Relaxed structures from a DFT study of Ru on Mo's site at the 1/2⟨111⟩ screw dislocation in Mo (Im-3m)

They can include metastable forms and reference structures, such as a clean host or a free molecule. Learned potentials proposed many of the starting structures, and made any amorphous part.

The defect in the dipole's cell (Mo692Ru), relaxed in PBEsol with the first 510 atoms held:
693
Lattice="26.8772 -24.396 1.3538 26.8772 24.396 -1.3538 0 0 8.1315" pbc="T T T"
Mo 27.551 21.079 -1.038
Mo 14.741 12.197 -0.55
Mo 18.612 9.994 -0.378
Mo 18.611 14.401 -0.379
Mo 33.944 14.419 -0.445
Mo 18.619 5.584 -0.28
Mo 22.465 7.778 -0.258
Mo 26.304 9.98 -0.275
Mo 22.466 12.197 -0.3
Mo 30.128 12.197 -0.337
Mo 26.304 14.414 -0.275
Mo 22.464 16.616 -0.258
Mo 30.125 16.645 -0.294
Mo 26.291 5.543 -0.197
Mo 26.291 18.851 -0.195
Mo 30.104 21.093 -0.162
Mo 18.591 1.157 -0.052
Mo 9.552 3.385 -0.087
Mo 22.445 3.35 -0.132
Mo 26.25 1.105 -0.048
Mo 26.25 23.29 -0.046
Mo 9.573 7.785 0.066
Mo 18.54 -3.298 0.217
Mo 14.756 -1.093 0.219
Mo 46.767 -3.369 0.291
Mo 13.46 5.582 0.335
Mo 13.452 9.99 0.295
Mo 36.489 14.414 0.348
Mo 4.481 -1.073 0.375
Mo 50.574 -1.123 0.409
Mo 14.707 -5.544 0.492
Mo 8.275 1.167 0.533
Mo 17.328 7.789 0.514
Mo 17.321 12.197 0.467
Mo 32.671 16.646 0.538
Mo 37.745 -9.991 0.606
Mo 4.43 3.369 0.609
Mo 21.183 9.991 0.593
Mo 28.854 9.975 0.601
Mo 25.027 12.197 0.622
Mo 21.183 14.403 0.593
Mo 28.854 14.42 0.602
Mo 10.887 -7.77 0.749
Mo 13.476 1.164 0.683
Mo 17.332 3.379 0.684
Mo 21.181 5.573 0.682
Mo 25.023 7.767 0.661
Mo 25.022 16.627 0.661
Mo 21.18 18.821 0.681
Mo 28.843 18.864 0.685
Mo 41.624 -7.786 0.834
Mo 10.882 -3.336 0.824
Mo 24.998 3.333 0.777
Mo 8.274 5.585 0.841
Mo 24.997 21.062 0.779
Mo 24.946 -1.106 0.948
Mo 21.143 1.14 0.86
Mo 7.066 -5.528 0.996
Mo 28.752 -3.35 1.032
Mo 17.288 -1.068 1.019
Mo 24.905 -18.852 1.096
Mo 45.495 -5.585 1.072
Mo 24.905 -5.544 1.097
Mo 21.092 -3.304 1.065
Mo 12.16 3.405 1.129
Mo 12.16 7.783 1.13
Mo 32.578 -18.811 1.182
Mo 21.071 -16.646 1.194
Mo 28.732 -16.617 1.158
Mo 24.893 -14.415 1.175
Mo 21.069 -12.198 1.237
Mo 28.731 -12.198 1.2
Mo 24.893 -9.98 1.175
Mo 21.071 -7.75 1.196
Mo 28.732 -7.779 1.159
Mo 49.321 -3.351 1.222
Mo 7.031 -1.067 1.238
Mo 32.585 -14.402 1.279
Mo 17.252 -9.977 1.346
Mo 32.585 -9.994 1.279
Mo 17.254 -5.528 1.26
Mo 16.033 9.992 1.327
Mo 16.033 14.403 1.326
Mo 35.217 16.638 1.335
Mo 36.455 -12.198 1.45
Mo 36.449 -7.785 1.418
Mo 13.438 -3.337 1.432
Mo 3.176 1.141 1.397
Mo 49.269 1.088 1.41
Mo 16.046 5.584 1.418
Mo 31.4 14.422 1.449
Mo 13.433 -7.771 1.506
Mo 19.9 7.787 1.502
Mo 23.747 9.985 1.53
Mo 19.897 12.197 1.456
Mo 27.58 12.197 1.513
Mo 23.747 14.409 1.53
Mo 19.899 16.607 1.502
Mo 31.394 18.871 1.538
Mo 40.328 -9.991 1.648
Mo 10.846 1.166 1.581
Mo 6.988 3.379 1.576
Mo 19.891 3.368 1.649
Mo 23.737 5.558 1.61
Mo 27.576 7.757 1.552
Mo 27.576 16.637 1.553
Mo 23.736 18.836 1.611
Mo 16.045 1.166 1.726
Mo 27.551 21.079 1.672
Mo 27.5 -23.273 1.845
Mo 9.613 -5.544 1.763
Mo 27.5 -1.123 1.845
Mo 23.697 1.122 1.766
Mo 23.645 -21.079 1.938
Mo 44.204 -7.79 1.866
Mo 23.645 -3.317 1.94
Mo 19.838 -1.074 1.882
Mo 10.861 5.582 1.923
Mo 27.46 -18.837 2
Mo 27.46 -5.559 2.001
Mo 5.78 -3.297 2.04
Mo 9.564 -1.092 2.039
Mo 23.621 -16.638 2.058
Mo 31.297 -16.608 2.109
Mo 27.449 -14.409 2.081
Mo 23.616 -12.198 2.098
Mo 27.449 -9.986 2.081
Mo 23.62 -7.758 2.059
Mo 31.297 -7.788 2.109
Mo 19.802 -5.525 2.075
Mo 15.989 -3.308 2.129
Mo 19.796 -14.423 2.162
Mo 31.3 -12.198 2.155
Mo 19.796 -9.974 2.163
Mo 1.927 -1.089 2.201
Mo 48.02 -1.142 2.214
Mo 14.747 7.785 2.193
Mo 14.741 12.197 2.161
Mo 35.164 -14.403 2.285
Mo 35.163 -9.993 2.284
Mo 15.98 -7.759 2.277
Mo 51.823 1.105 2.303
Mo 5.729 1.157 2.31
Mo 14.768 3.384 2.347
Mo 18.612 9.994 2.332
Mo 18.611 14.401 2.332
Mo 33.944 14.419 2.266
Mo 18.619 5.584 2.431
Mo 26.304 9.98 2.436
Mo 22.466 12.197 2.411
Mo 30.128 12.197 2.373
Mo 26.304 14.414 2.436
Mo 30.125 16.645 2.417
Mo 39.037 -12.198 2.483
Mo 12.16 -9.986 2.483
Mo 39.036 -7.784 2.481
Mo 12.16 -5.555 2.483
Mo 12.159 -1.109 2.486
Mo 26.291 5.543 2.514
Mo 22.465 7.778 2.452
Mo 22.464 16.616 2.452
Mo 26.291 18.851 2.515
Mo 30.104 21.093 2.549
Mo 9.552 3.385 2.624
Mo 22.445 3.35 2.579
Mo 26.25 1.105 2.663
Mo 18.591 1.157 2.659
Mo 26.25 23.29 2.665
Mo 26.199 -21.062 2.832
Mo 8.331 -3.307 2.838
Mo 26.198 -3.333 2.834
Mo 22.392 -1.089 2.766
Mo 9.573 7.785 2.777
Mo 22.353 -18.865 2.926
Mo 30.016 -18.822 2.929
Mo 26.174 -16.628 2.949
Mo 26.174 -7.768 2.95
Mo 30.016 -5.574 2.929
Mo 22.352 -5.531 2.928
Mo 18.54 -3.298 2.928
Mo 14.756 -1.093 2.93
Mo 22.342 -14.42 3.009
Mo 30.013 -14.404 3.018
Mo 26.17 -12.198 2.989
Mo 22.342 -9.975 3.01
Mo 30.013 -9.992 3.018
Mo 46.767 -3.369 3.001
Mo 13.46 5.582 3.046
Mo 13.452 9.99 3.005
Mo 33.869 -16.606 3.099
Mo 18.525 -12.198 3.116
Mo 33.875 -12.198 3.144
Mo 18.525 -7.75 3.074
Mo 33.869 -7.79 3.097
Mo 4.481 -1.073 3.086
Mo 50.574 -1.123 3.12
Mo 36.489 14.414 3.059
Mo 14.707 -5.544 3.203
Mo 8.275 1.167 3.243
Mo 17.328 7.789 3.224
Mo 17.321 12.197 3.178
Mo 32.671 16.646 3.249
Mo 37.745 -14.406 3.317
Mo 14.708 -9.982 3.263
Mo 37.745 -9.991 3.316
Mo 4.43 3.369 3.32
Mo 21.183 9.991 3.303
Mo 28.854 9.975 3.312
Mo 25.027 12.197 3.332
Mo 21.183 14.403 3.303
Mo 28.854 14.42 3.313
Mo 13.476 1.164 3.394
Mo 17.332 3.379 3.394
Mo 21.181 5.573 3.393
Mo 25.023 7.767 3.371
Mo 25.022 16.627 3.372
Mo 21.18 18.821 3.392
Mo 28.844 18.864 3.396
Mo 10.887 -7.77 3.459
Mo 41.624 -7.786 3.545
Mo 10.882 -3.336 3.535
Mo 24.998 3.333 3.488
Mo 24.997 21.062 3.489
Mo 21.143 1.14 3.571
Mo 8.274 5.585 3.552
Mo 28.753 -21.045 3.743
Mo 7.066 -5.528 3.707
Mo 28.752 -3.35 3.743
Mo 17.288 -1.068 3.73
Mo 24.946 -1.106 3.658
Mo 24.905 -18.852 3.806
Mo 45.495 -5.585 3.782
Mo 24.905 -5.544 3.808
Mo 21.092 -3.304 3.775
Mo 12.16 3.405 3.839
Mo 12.16 7.783 3.84
Mo 32.578 -18.811 3.893
Mo 21.071 -16.646 3.905
Mo 28.732 -16.617 3.869
Mo 24.893 -14.415 3.885
Mo 21.069 -12.198 3.948
Mo 28.731 -12.198 3.911
Mo 24.893 -9.98 3.886
Mo 21.071 -7.75 3.906
Mo 28.732 -7.779 3.869
Mo 49.321 -3.351 3.932
Mo 7.031 -1.067 3.949
Mo 32.585 -14.402 3.989
Mo 32.585 -9.994 3.989
Mo 17.254 -5.528 3.97
Mo 16.033 9.992 4.037
Mo 16.033 14.403 4.036
Mo 35.217 16.638 4.045
Mo 17.253 -9.977 4.056
Mo 36.449 -7.785 4.129
Mo 13.438 -3.337 4.143
Mo 3.176 1.141 4.108
Mo 49.269 1.088 4.12
Mo 16.046 5.584 4.129
Mo 36.455 -12.198 4.161
Mo 13.433 -7.771 4.217
Mo 19.9 7.787 4.213
Mo 23.747 9.985 4.24
Mo 19.897 12.197 4.166
Mo 27.58 12.197 4.223
Mo 23.747 14.409 4.24
Mo 31.4 14.422 4.159
Mo 19.899 16.607 4.212
Mo 31.394 18.871 4.248
Mo 10.846 1.166 4.292
Mo 6.988 3.379 4.286
Mo 23.737 5.558 4.321
Mo 27.576 7.757 4.262
Mo 27.576 16.637 4.264
Mo 23.736 18.836 4.321
Mo 40.328 -9.991 4.359
Mo 16.045 1.166 4.437
Mo 19.891 3.368 4.359
Mo 27.551 21.079 4.383
Mo 9.613 -5.544 4.473
Mo 23.697 1.122 4.476
Mo 27.5 -23.273 4.556
Mo 23.645 -21.079 4.649
Mo 44.204 -7.79 4.576
Mo 19.838 -1.074 4.593
Mo 27.5 -1.123 4.556
Mo 10.861 5.582 4.634
Mo 27.46 -18.837 4.71
Mo 27.46 -5.559 4.711
Mo 23.645 -3.317 4.651
Mo 9.564 -1.092 4.749
Mo 23.621 -16.638 4.768
Mo 31.297 -16.608 4.82
Mo 27.449 -14.409 4.792
Mo 23.616 -12.198 4.809
Mo 27.449 -9.986 4.792
Mo 23.62 -7.758 4.77
Mo 31.297 -7.788 4.819
Mo 19.802 -5.525 4.785
Mo 5.78 -3.298 4.751
Mo 15.989 -3.308 4.839
Mo 19.796 -14.423 4.873
Mo 31.3 -12.198 4.865
Mo 19.796 -9.974 4.874
Mo 1.927 -1.089 4.911
Mo 48.02 -1.142 4.924
Mo 14.747 7.785 4.903
Mo 14.741 12.197 4.871
Mo 35.164 -14.403 4.996
Mo 35.163 -9.993 4.995
Mo 15.98 -7.759 4.987
Mo 51.823 1.105 5.013
Mo 5.729 1.157 5.021
Mo 18.612 9.994 5.043
Mo 18.611 14.401 5.042
Mo 33.944 14.419 4.976
Mo 14.768 3.384 5.058
Mo 18.619 5.584 5.141
Mo 26.304 9.98 5.146
Mo 22.466 12.197 5.121
Mo 30.128 12.197 5.084
Mo 26.304 14.414 5.146
Mo 30.125 16.645 5.127
Mo 39.037 -12.198 5.193
Mo 12.16 -9.986 5.193
Mo 39.036 -7.784 5.192
Mo 12.16 -5.555 5.193
Mo 12.159 -1.109 5.196
Mo 26.291 5.543 5.224
Mo 22.465 7.778 5.163
Mo 22.464 16.616 5.163
Mo 26.291 18.851 5.226
Mo 9.552 3.385 5.334
Mo 22.445 3.35 5.289
Mo 30.104 21.093 5.259
Mo 26.25 1.105 5.373
Mo 18.591 1.157 5.369
Mo 26.25 23.29 5.375
Mo 26.199 -21.062 5.543
Mo 8.331 -3.307 5.549
Mo 26.198 -3.333 5.544
Mo 22.392 -1.089 5.476
Mo 9.573 7.785 5.487
Mo 22.353 -18.865 5.636
Mo 30.016 -18.822 5.64
Mo 30.016 -5.574 5.639
Mo 22.352 -5.531 5.639
Mo 18.54 -3.298 5.638
Mo 14.756 -1.093 5.64
Mo 26.174 -16.628 5.66
Mo 22.342 -14.42 5.719
Mo 30.013 -14.404 5.729
Mo 26.17 -12.198 5.7
Mo 22.342 -9.975 5.72
Mo 30.013 -9.992 5.729
Mo 26.174 -7.768 5.661
Mo 46.767 -3.369 5.712
Mo 13.452 9.99 5.716
Mo 33.869 -16.606 5.809
Mo 18.525 -12.198 5.827
Mo 18.525 -7.75 5.785
Mo 33.869 -7.79 5.808
Mo 4.481 -1.073 5.796
Mo 50.574 -1.123 5.83
Mo 13.46 5.582 5.756
Mo 36.489 14.414 5.769
Mo 33.875 -12.198 5.854
Mo 14.707 -5.544 5.913
Mo 17.328 7.789 5.935
Mo 17.321 12.197 5.888
Mo 37.745 -14.406 6.027
Mo 14.708 -9.982 5.973
Mo 37.745 -9.991 6.027
Mo 8.275 1.167 5.954
Mo 4.43 3.369 6.03
Mo 21.183 9.991 6.014
Mo 28.854 9.975 6.022
Mo 25.027 12.197 6.043
Mo 21.183 14.403 6.014
Mo 28.854 14.42 6.024
Mo 32.671 16.646 5.96
Mo 13.476 1.164 6.105
Mo 17.332 3.379 6.105
Mo 21.181 5.573 6.103
Mo 25.023 7.767 6.082
Mo 25.022 16.627 6.083
Mo 21.18 18.821 6.103
Mo 28.844 18.864 6.107
Mo 10.887 -7.77 6.17
Mo 10.882 -3.336 6.245
Mo 24.998 3.333 6.198
Mo 24.997 21.062 6.2
Mo 41.624 -7.786 6.255
Mo 21.143 1.14 6.281
Mo 8.274 5.585 6.262
Mo 7.066 -5.528 6.417
Mo 17.288 -1.068 6.44
Mo 24.946 -1.106 6.369
Mo 28.753 -21.045 6.454
Mo 24.905 -18.852 6.517
Mo 45.495 -5.585 6.493
Mo 24.905 -5.544 6.518
Mo 28.752 -3.35 6.453
Mo 21.092 -3.304 6.486
Mo 32.578 -18.811 6.603
Mo 21.071 -16.646 6.615
Mo 28.732 -16.617 6.579
Mo 24.893 -14.415 6.596
Mo 28.731 -12.198 6.621
Mo 24.893 -9.98 6.596
Mo 21.071 -7.75 6.617
Mo 28.732 -7.779 6.58
Mo 49.321 -3.351 6.643
Mo 12.16 3.405 6.55
Mo 12.16 7.783 6.551
Mo 32.585 -14.402 6.7
Mo 21.069 -12.198 6.658
Mo 32.585 -9.994 6.7
Mo 17.254 -5.528 6.681
Mo 7.031 -1.067 6.659
Mo 16.033 9.992 6.748
Mo 16.033 14.403 6.747
Mo 17.253 -9.977 6.767
Mo 36.449 -7.785 6.839
Mo 3.176 1.141 6.819
Mo 49.269 1.088 6.83
Mo 16.046 5.584 6.839
Mo 35.217 16.638 6.756
Mo 36.455 -12.198 6.871
Mo 13.433 -7.771 6.927
Mo 13.438 -3.337 6.854
Mo 19.9 7.787 6.924
Mo 19.897 12.197 6.877
Mo 27.58 12.197 6.934
Mo 31.4 14.422 6.87
Mo 19.899 16.607 6.923
Mo 10.846 1.166 7.003
Mo 6.988 3.379 6.997
Mo 23.737 5.558 7.032
Mo 27.576 7.757 6.973
Mo 23.747 9.985 6.951
Mo 23.747 14.409 6.951
Mo 27.576 16.637 6.974
Mo 23.736 18.836 7.032
Mo 31.394 18.871 6.959
Mo 40.328 -9.991 7.069
Mo 16.045 1.166 7.148
Mo 19.891 3.368 7.07
Mo 9.613 -5.544 7.184
Mo 23.697 1.122 7.187
Mo 27.5 -23.273 7.266
Mo 44.204 -7.79 7.287
Mo 19.838 -1.074 7.304
Mo 27.5 -1.123 7.266
Mo 10.861 5.582 7.345
Mo 23.645 -21.079 7.359
Mo 27.46 -18.837 7.421
Mo 27.46 -5.559 7.421
Mo 23.645 -3.317 7.361
Mo 23.621 -16.638 7.479
Mo 31.297 -16.608 7.53
Mo 27.449 -14.409 7.502
Mo 23.616 -12.198 7.519
Mo 27.449 -9.986 7.502
Mo 23.62 -7.758 7.48
Mo 31.297 -7.788 7.529
Mo 19.802 -5.525 7.496
Mo 5.78 -3.297 7.462
Mo 15.989 -3.308 7.55
Mo 9.564 -1.092 7.46
Mo 19.796 -14.423 7.583
Mo 31.3 -12.198 7.575
Mo 19.796 -9.974 7.584
Mo 1.927 -1.089 7.622
Mo 48.02 -1.142 7.634
Mo 14.747 7.785 7.614
Mo 35.164 -14.403 7.705
Mo 35.163 -9.993 7.705
Mo 15.98 -7.759 7.698
Mo 51.823 1.105 7.724
Mo 5.729 1.157 7.732
Mo 14.768 3.384 7.769
Mo 39.037 -12.198 7.903
Mo 12.16 -9.986 7.904
Mo 39.036 -7.784 7.902
Mo 12.16 -5.555 7.904
Mo 12.159 -1.109 7.907
Mo 22.392 -1.089 8.187
Mo 26.199 -21.062 8.253
Mo 22.353 -18.865 8.346
Mo 30.016 -5.574 8.349
Mo 22.352 -5.531 8.349
Mo 8.33 -3.307 8.26
Mo 26.198 -3.333 8.254
Mo 30.016 -18.822 8.35
Mo 26.174 -16.628 8.37
Mo 22.342 -14.42 8.429
Mo 30.013 -14.404 8.439
Mo 26.17 -12.198 8.41
Mo 22.342 -9.975 8.43
Mo 30.013 -9.992 8.439
Mo 26.174 -7.768 8.371
Mo 33.869 -16.606 8.519
Mo 18.525 -12.198 8.537
Mo 18.525 -7.75 8.495
Mo 33.869 -7.79 8.518
Mo 33.875 -12.198 8.564
Mo 37.745 -14.406 8.737
Mo 14.708 -9.982 8.684
Mo 28.753 -21.045 9.164
Mo 37.764 12.194 -0.62
Mo 33.947 9.974 -0.439
Mo 30.125 7.75 -0.289
Mo 30.099 3.303 -0.148
Mo 44.131 5.524 -0.119
Mo 40.333 3.326 -0.04
Mo 40.302 7.749 0.129
Mo 33.866 -3.379 0.233
Mo 40.31 12.194 0.162
Mo 42.919 -1.168 0.338
Mo 37.708 -1.13 0.252
Mo 36.472 5.541 0.44
Mo 36.492 9.973 0.351
Mo 46.72 1.071 0.514
Mo 32.673 7.746 0.549
Mo 32.674 12.196 0.497
Mo 37.739 -5.575 0.568
Mo 32.647 3.295 0.717
Mo 42.876 3.302 0.734
Mo 28.843 5.531 0.69
Mo 46.682 5.524 0.709
Mo 36.413 1.071 0.824
Mo 28.802 1.088 0.855
Mo 39.068 1.155 0.872
Mo 42.852 7.751 0.903
Mo 41.639 -3.378 0.967
Mo 32.604 -1.157 0.981
Mo 39.011 5.499 1.079
Mo 39.036 9.977 1.122
Mo 32.581 -5.583 1.186
Mo 17.25 -14.423 1.338
Mo 36.434 -3.374 1.276
Mo 45.469 -1.161 1.287
Mo 35.217 12.195 1.305
Mo 35.213 7.76 1.353
Mo 41.627 1.088 1.515
Mo 35.197 3.301 1.536
Mo 45.42 3.294 1.549
Mo 31.402 9.972 1.452
Mo 31.392 5.523 1.553
Mo 40.335 -5.579 1.686
Mo 27.549 3.316 1.677
Mo 31.352 1.072 1.754
Mo 41.58 5.53 1.803
Mo 35.138 -1.175 1.937
Mo 40.341 -1.179 1.95
Mo 41.581 9.972 1.898
Mo 31.308 -3.369 1.973
Mo 44.207 -3.379 2.022
Mo 37.762 7.755 2.103
Mo 37.763 12.195 2.091
Mo 35.154 -5.582 2.201
Mo 37.737 3.32 2.209
Mo 15.979 -12.201 2.305
Mo 44.17 1.062 2.345
Mo 33.949 9.97 2.272
Mo 47.972 3.303 2.412
Mo 33.941 5.521 2.379
Mo 30.126 7.75 2.422
Mo 39.037 -3.393 2.488
Mo 30.099 3.303 2.563
Mo 44.131 5.525 2.591
Mo 33.896 1.063 2.652
Mo 40.321 3.328 2.697
Mo 42.92 -5.584 2.765
Mo 30.051 -1.143 2.763
Mo 40.301 7.748 2.835
Mo 33.869 -3.375 2.947
Mo 40.31 12.194 2.873
Mo 42.917 -1.169 3.044
Mo 37.709 -1.14 2.955
Mo 18.523 -16.648 3.062
Mo 36.492 5.525 3.146
Mo 36.493 9.975 3.064
Mo 46.718 1.071 3.223
Mo 32.674 12.195 3.208
Mo 37.738 -5.575 3.279
Mo 32.674 7.748 3.261
Mo 32.657 3.294 3.425
Mo 42.877 3.3 3.436
Mo 28.843 5.531 3.401
Mo 46.681 5.524 3.419
Mo 36.426 1.077 3.527
Mo 28.802 1.087 3.566
Mo 39.109 1.092 3.599
Mo 42.853 7.753 3.614
Mo 41.642 -3.386 3.677
Mo 32.602 -1.158 3.695
Mo 39.037 5.543 3.809
Mo 39.037 9.979 3.832
Mo 32.581 -5.583 3.896
Mo 17.25 -14.423 4.048
Mo 36.433 -3.372 3.99
Mo 45.469 -1.161 3.999
Mo 35.218 12.194 4.015
Mo 35.225 7.741 4.064
Mo 41.647 1.079 4.226
Mo 31.403 9.971 4.163
Mo 35.21 3.298 4.255
Mo 45.424 3.294 4.259
Mo 31.393 5.524 4.263
Mo 40.334 -5.579 4.398
Mo 27.55 3.316 4.387
Mo 31.351 1.071 4.463
Mo 41.591 5.539 4.516
Mo 41.581 9.973 4.608
Mo 31.308 -3.368 4.684
Mo 44.206 -3.379 4.733
Mo 35.154 -1.154 4.651
Mo 40.348 -1.19 4.662
Mo 37.767 7.751 4.82
Mo 37.764 12.195 4.802
Mo 35.155 -5.58 4.913
Mo 37.782 3.315 4.923
Mo 15.979 -12.202 5.016
Mo 33.948 9.972 4.982
Mo 44.173 1.063 5.055
Mo 47.972 3.302 5.122
Mo 33.944 5.523 5.088
Mo 30.127 7.749 5.132
Mo 39.035 -3.393 5.197
Mo 30.103 3.303 5.273
Mo 44.135 5.525 5.3
Mo 33.901 1.065 5.361
Mo 40.374 3.33 5.391
Mo 42.92 -5.585 5.476
Mo 30.051 -1.142 5.475
Mo 40.312 7.767 5.551
Mo 40.311 12.194 5.584
Mo 33.868 -3.375 5.656
Mo 37.716 -1.12 5.665
Mo 18.524 -16.647 5.773
Mo 42.921 -1.17 5.76
Mo 36.493 9.973 5.773
Mo 46.719 1.071 5.935
Mo 36.5 5.5 5.875
Mo 32.674 12.196 5.918
Mo 37.739 -5.576 5.991
Mo 32.675 7.748 5.97
Mo 32.644 3.296 6.132
Mo 42.886 3.302 6.149
Mo 28.842 5.531 6.111
Mo 46.682 5.524 6.13
Mo 28.801 1.088 6.276
Mo 36.447 1.122 6.255
Mo 39.101 1.124 6.298
Mo 42.854 7.751 6.327
Mo 41.64 -3.38 6.391
Mo 32.604 -1.157 6.404
Mo 39.045 5.521 6.509
Mo 39.036 9.977 6.544
Mo 32.581 -5.583 6.606
Mo 36.435 -3.367 6.699
Mo 45.469 -1.159 6.709
Mo 35.218 12.194 6.725
Mo 17.25 -14.423 6.759
Mo 35.22 7.748 6.769
Mo 41.65 1.089 6.941
Mo 31.402 9.971 6.873
Mo 35.163 3.308 6.961
Mo 45.423 3.294 6.973
Mo 31.393 5.524 6.973
Mo 40.334 -5.577 7.108
Mo 27.55 3.316 7.098
Mo 31.353 1.072 7.174
Mo 41.587 5.532 7.228
Mo 41.583 9.976 7.32
Mo 31.307 -3.369 7.394
Mo 44.207 -3.379 7.445
Mo 35.153 -1.155 7.352
Mo 40.338 -1.154 7.378
Mo 37.762 7.748 7.527
Mo 35.155 -5.581 7.622
Mo 15.979 -12.201 7.726
Ru 37.689 3.291 7.674
Mo 44.171 1.063 7.768
Mo 47.972 3.302 7.833
Mo 33.941 5.522 7.799
Mo 39.038 -3.383 7.908
Mo 33.896 1.068 8.069
Mo 42.919 -5.584 8.186
Mo 30.052 -1.142 8.185
Mo 18.524 -16.648 8.484
